Relaxed structures from a DFT study of the gas-phase abstraction Ru(EtCp)2 + CH3 → Ru(cyclo[C(CH2CH2)CHCHCHCH])(EtCp) + CH4

They can include metastable forms and fragments. Learned potentials proposed many of the starting structures.

A free molecule (14 C, 17 H and 1 Ru atoms, doublet), relaxed in ωB97X-D3(BJ):
32
pbc="F F F"
Ru -1.018 -0.225 0.433
C 1.96 -1.886 -1.125
H 1.771 -1.964 -0.052
H 2.917 -2.237 -1.521
C 0.995 -1.168 -2.007
H 0.969 -1.651 -3.002
H 1.349 -0.136 -2.203
C -0.405 -1.093 -1.457
C -1.061 -2.093 -0.664
H -0.609 -3.023 -0.322
C -2.403 -1.665 -0.415
H -3.153 -2.21 0.156
C -2.588 -0.399 -1.055
H -3.503 0.192 -1.056
C -1.358 -0.048 -1.698
H -1.176 0.855 -2.281
C 1.7 2.359 -0.436
H 1.005 1.969 -1.196
H 1.295 3.318 -0.076
H 2.665 2.569 -0.923
C 1.868 1.358 0.705
H 2.384 0.456 0.34
H 2.522 1.794 1.482
C 0.572 0.94 1.347
C -0.653 1.687 1.384
H -0.826 2.652 0.909
C -1.611 0.955 2.155
H -2.633 1.265 2.368
C -0.986 -0.252 2.602
H -1.447 -1.024 3.216
C 0.357 -0.26 2.105
H 1.101 -1.036 2.285

The reactants' complex (15 C, 21 H and 1 Ru atoms, doublet), relaxed in ωB97X-D3(BJ):
37
pbc="F F F"
Ru -1.109 0.234 0.211
C 1.905 -1.568 -1.304
H 2.94 -1.52 -1.677
H 1.6 -2.626 -1.303
H 1.892 -1.216 -0.261
C 0.972 -0.72 -2.167
H 1.362 0.307 -2.244
H 0.959 -1.12 -3.197
C -0.443 -0.659 -1.655
C -1.396 0.378 -1.929
H -1.205 1.275 -2.518
C -2.64 0.028 -1.313
H -3.558 0.614 -1.344
C -2.464 -1.228 -0.652
H -3.224 -1.772 -0.094
C -1.114 -1.651 -0.866
H -0.673 -2.575 -0.494
C 1.476 2.931 -0.69
H 1.006 3.869 -0.352
H 0.818 2.484 -1.45
H 2.432 3.193 -1.168
C 1.692 1.965 0.474
H 2.314 2.454 1.245
H 2.263 1.088 0.132
C 0.417 1.487 1.117
C -0.845 2.17 1.143
H -1.069 3.117 0.655
C -1.765 1.396 1.921
H -2.802 1.654 2.128
C -1.078 0.23 2.383
H -1.497 -0.553 3.013
C 0.264 0.287 1.887
H 1.044 -0.451 2.076
C 0.38 -3.376 2.076
H 0.269 -4.168 2.819
H 1.288 -3.32 1.472
H -0.409 -2.637 1.927
